Relaxed structures from a DFT study of O2 adsorbed on bare β-Mo2N(001)

They can include metastable forms and reference structures, such as a clean host or a free molecule. Learned potentials proposed many of the starting structures, and made any amorphous part.

A slab (Mo64N32O2), relaxed in rev-vdW-DF2 with the first 48 atoms held:
98
Lattice="12.0456 0 0 0 12.0456 0 0 0 23.0598" pbc="T T F"
Mo 3.012 0 5.013
Mo 9.034 0 5.013
Mo 0 3.012 5.013
Mo 6.023 3.012 5.013
Mo 3.012 6.023 5.013
Mo 9.034 6.023 5.013
Mo 0 9.034 5.013
Mo 6.023 9.034 5.013
N 4.517 1.506 5.124
N 10.54 1.506 5.124
N 1.506 4.517 5.124
N 7.529 4.517 5.124
N 4.517 7.529 5.124
N 10.54 7.529 5.124
N 1.506 10.54 5.124
N 7.529 10.54 5.124
Mo 0 0 5.235
Mo 6.023 0 5.235
Mo 3.012 3.012 5.235
Mo 9.034 3.012 5.235
Mo 0 6.023 5.235
Mo 6.023 6.023 5.235
Mo 3.012 9.034 5.235
Mo 9.034 9.034 5.235
Mo 1.506 1.506 6.993
Mo 7.529 1.506 6.993
Mo 4.517 4.517 6.993
Mo 10.54 4.517 6.993
Mo 1.506 7.529 6.993
Mo 7.529 7.529 6.993
Mo 4.517 10.54 6.993
Mo 10.54 10.54 6.993
N 3.012 0 7.103
N 9.034 0 7.103
N 0 3.012 7.103
N 6.023 3.012 7.103
N 3.012 6.023 7.103
N 9.034 6.023 7.103
N 0 9.034 7.103
N 6.023 9.034 7.103
Mo 4.517 1.506 7.215
Mo 10.54 1.506 7.215
Mo 1.506 4.517 7.215
Mo 7.529 4.517 7.215
Mo 4.517 7.529 7.215
Mo 10.54 7.529 7.215
Mo 1.506 10.54 7.215
Mo 7.529 10.54 7.215
N 1.512 1.506 9.106
N 7.522 1.505 9.106
N 4.525 4.52 9.119
N 10.54 4.523 9.106
N 1.508 7.537 9.119
N 7.526 7.52 9.119
N 4.509 10.537 9.119
N 10.539 10.534 9.106
Mo 6.003 0.003 9.22
Mo 12.034 0.012 9.196
Mo 3.031 3.008 9.221
Mo 9.045 3 9.196
Mo 2.929 5.941 9.207
Mo 6.018 6.027 9.228
Mo 12.041 6.042 9.222
Mo 3.015 9.029 9.228
Mo 9.038 9.015 9.221
Mo 6.105 9.117 9.207
Mo 9.055 0.022 9.329
Mo 6.021 3.028 9.334
Mo 12.024 2.989 9.329
Mo 9.018 6.024 9.334
Mo 0.016 9.034 9.334
Mo 3.011 12.029 9.334
Mo 4.518 1.506 11.034
Mo 10.54 1.506 11.019
Mo 1.457 4.468 10.985
Mo 7.514 4.531 11.04
Mo 10.541 7.529 11.034
Mo 1.519 10.527 11.04
Mo 7.576 10.588 10.984
Mo 1.498 1.45 11.097
Mo 7.536 1.562 11.096
Mo 10.485 4.509 11.096
Mo 4.303 4.657 11.124
Mo 1.645 7.316 11.123
Mo 7.389 7.743 11.124
Mo 4.732 10.399 11.123
Mo 10.595 10.548 11.096
Mo 4.517 7.53 11.231
N 6.071 0.033 11.391
N 12.031 0.014 11.405
N 2.964 2.978 11.392
N 9.048 2.999 11.405
N 6.094 5.952 11.373
N 12.014 5.976 11.392
N 2.94 9.107 11.374
N 9.066 9.082 11.392
O 3.32 6.331 12.214
O 5.715 8.726 12.216

A slab (Mo64N32O2), relaxed in vdW-DF2 with the first 48 atoms held:
98
Lattice="12.3616 0 0 0 12.3616 0 0 0 23.6647" pbc="T T F"
Mo 3.091 0 5.145
Mo 9.271 0 5.145
Mo 0 3.091 5.145
Mo 6.181 3.091 5.145
Mo 3.091 6.181 5.145
Mo 9.271 6.181 5.145
Mo 0 9.271 5.145
Mo 6.181 9.271 5.145
N 4.635 1.545 5.259
N 10.817 1.545 5.259
N 1.545 4.635 5.259
N 7.726 4.635 5.259
N 4.635 7.726 5.259
N 10.817 7.726 5.259
N 1.545 10.817 5.259
N 7.726 10.817 5.259
Mo 0 0 5.372
Mo 6.181 0 5.372
Mo 3.091 3.091 5.372
Mo 9.271 3.091 5.372
Mo 0 6.181 5.372
Mo 6.181 6.181 5.372
Mo 3.091 9.271 5.372
Mo 9.271 9.271 5.372
Mo 1.545 1.545 7.177
Mo 7.726 1.545 7.177
Mo 4.635 4.635 7.177
Mo 10.817 4.635 7.177
Mo 1.545 7.726 7.177
Mo 7.726 7.726 7.177
Mo 4.635 10.817 7.177
Mo 10.817 10.817 7.177
N 3.091 0 7.29
N 9.271 0 7.29
N 0 3.091 7.29
N 6.181 3.091 7.29
N 3.091 6.181 7.29
N 9.271 6.181 7.29
N 0 9.271 7.29
N 6.181 9.271 7.29
Mo 4.635 1.545 7.404
Mo 10.817 1.545 7.404
Mo 1.545 4.635 7.404
Mo 7.726 4.635 7.404
Mo 4.635 7.726 7.404
Mo 10.817 7.726 7.404
Mo 1.545 10.817 7.404
Mo 7.726 10.817 7.404
Mo 12.348 0.013 9.441
N 1.555 1.549 9.363
N 7.715 1.542 9.363
Mo 9.284 3.077 9.441
N 4.652 4.639 9.371
N 10.819 4.646 9.363
N 1.547 7.743 9.371
N 7.723 7.709 9.371
N 4.619 10.813 9.371
N 10.813 10.806 9.363
Mo 6.157 0.002 9.476
Mo 3.114 3.088 9.477
Mo 2.979 6.07 9.465
Mo 6.17 6.192 9.466
Mo 12.358 6.204 9.477
Mo 9.274 9.248 9.477
Mo 3.1 9.26 9.467
Mo 6.291 9.382 9.465
Mo 9.31 0.039 9.621
Mo 6.179 3.111 9.625
Mo 12.322 3.051 9.62
Mo 9.251 6.182 9.625
Mo 0.021 9.271 9.625
Mo 3.09 12.341 9.625
Mo 4.636 1.545 11.342
Mo 10.816 1.546 11.328
Mo 1.467 4.557 11.291
Mo 7.694 4.667 11.347
Mo 10.817 7.726 11.342
Mo 1.576 10.786 11.347
Mo 7.803 10.894 11.29
Mo 1.533 1.459 11.407
Mo 7.738 1.632 11.407
Mo 10.731 4.624 11.407
Mo 4.359 4.76 11.425
Mo 1.669 7.452 11.425
Mo 7.602 8.002 11.425
Mo 4.912 10.691 11.425
Mo 10.901 10.828 11.407
N 6.265 6.097 11.65
Mo 4.636 7.728 11.572
N 12.344 0.017 11.723
N 6.257 0.057 11.704
N 3.015 3.033 11.705
N 9.288 3.075 11.723
N 12.305 6.106 11.706
N 9.328 9.347 11.705
N 3.006 9.357 11.65
O 3.414 6.505 12.535
O 5.858 8.947 12.537

A slab (Mo64N32O2), relaxed in RPBE with the first 48 atoms held:
98
Lattice="12.137 0 0 0 12.137 0 0 0 23.2346" pbc="T T F"
Mo 3.035 0 5.051
Mo 9.103 0 5.051
Mo 0 3.035 5.051
Mo 6.068 3.035 5.051
Mo 3.035 6.068 5.051
Mo 9.103 6.068 5.051
Mo 0 9.103 5.051
Mo 6.068 9.103 5.051
N 4.551 1.517 5.163
N 10.62 1.517 5.163
N 1.517 4.551 5.163
N 7.586 4.551 5.163
N 4.551 7.586 5.163
N 10.62 7.586 5.163
N 1.517 10.62 5.163
N 7.586 10.62 5.163
Mo 0 0 5.274
Mo 6.068 0 5.274
Mo 3.035 3.035 5.274
Mo 9.103 3.035 5.274
Mo 0 6.068 5.274
Mo 6.068 6.068 5.274
Mo 3.035 9.103 5.274
Mo 9.103 9.103 5.274
Mo 1.517 1.517 7.046
Mo 7.586 1.517 7.046
Mo 4.551 4.551 7.046
Mo 10.62 4.551 7.046
Mo 1.517 7.586 7.046
Mo 7.586 7.586 7.046
Mo 4.551 10.62 7.046
Mo 10.62 10.62 7.046
N 3.035 0 7.157
N 9.103 0 7.157
N 0 3.035 7.157
N 6.068 3.035 7.157
N 3.035 6.068 7.157
N 9.103 6.068 7.157
N 0 9.103 7.157
N 6.068 9.103 7.157
Mo 4.551 1.517 7.269
Mo 10.62 1.517 7.269
Mo 1.517 4.551 7.269
Mo 7.586 4.551 7.269
Mo 4.551 7.586 7.269
Mo 10.62 7.586 7.269
Mo 1.517 10.62 7.269
Mo 7.586 10.62 7.269
N 1.524 1.517 9.18
N 7.578 1.517 9.18
N 4.558 4.556 9.195
N 10.62 4.558 9.18
N 1.521 7.592 9.195
N 7.581 7.579 9.195
N 4.544 10.615 9.195
N 10.62 10.613 9.18
Mo 6.046 0.003 9.31
Mo 12.123 0.014 9.278
Mo 3.056 3.031 9.311
Mo 9.116 3.021 9.279
Mo 2.944 5.979 9.278
Mo 6.065 6.072 9.319
Mo 12.133 6.09 9.311
Mo 3.037 9.099 9.319
Mo 9.106 9.081 9.311
Mo 6.158 9.192 9.278
Mo 9.13 0.028 9.403
Mo 12.109 3.006 9.402
Mo 6.065 3.052 9.409
Mo 9.085 6.071 9.409
Mo 0.018 9.1 9.409
Mo 3.036 12.119 9.409
Mo 4.552 1.517 11.118
Mo 10.62 1.517 11.099
Mo 1.462 4.496 11.066
Mo 7.567 4.569 11.121
Mo 10.62 7.586 11.118
Mo 1.534 10.603 11.122
Mo 7.639 10.674 11.065
Mo 1.508 1.456 11.175
Mo 7.595 1.578 11.175
Mo 10.56 4.543 11.175
Mo 4.326 4.692 11.205
Mo 1.658 7.363 11.204
Mo 7.445 7.811 11.205
Mo 4.777 10.478 11.204
Mo 10.679 10.629 11.175
Mo 4.551 7.587 11.329
N 6.123 0.036 11.499
N 12.121 0.015 11.51
N 2.98 2.998 11.499
N 9.118 3.02 11.51
N 6.149 5.988 11.48
N 12.102 6.015 11.5
N 2.953 9.185 11.48
N 9.138 9.157 11.499
O 3.359 6.393 12.333
O 5.745 8.778 12.335
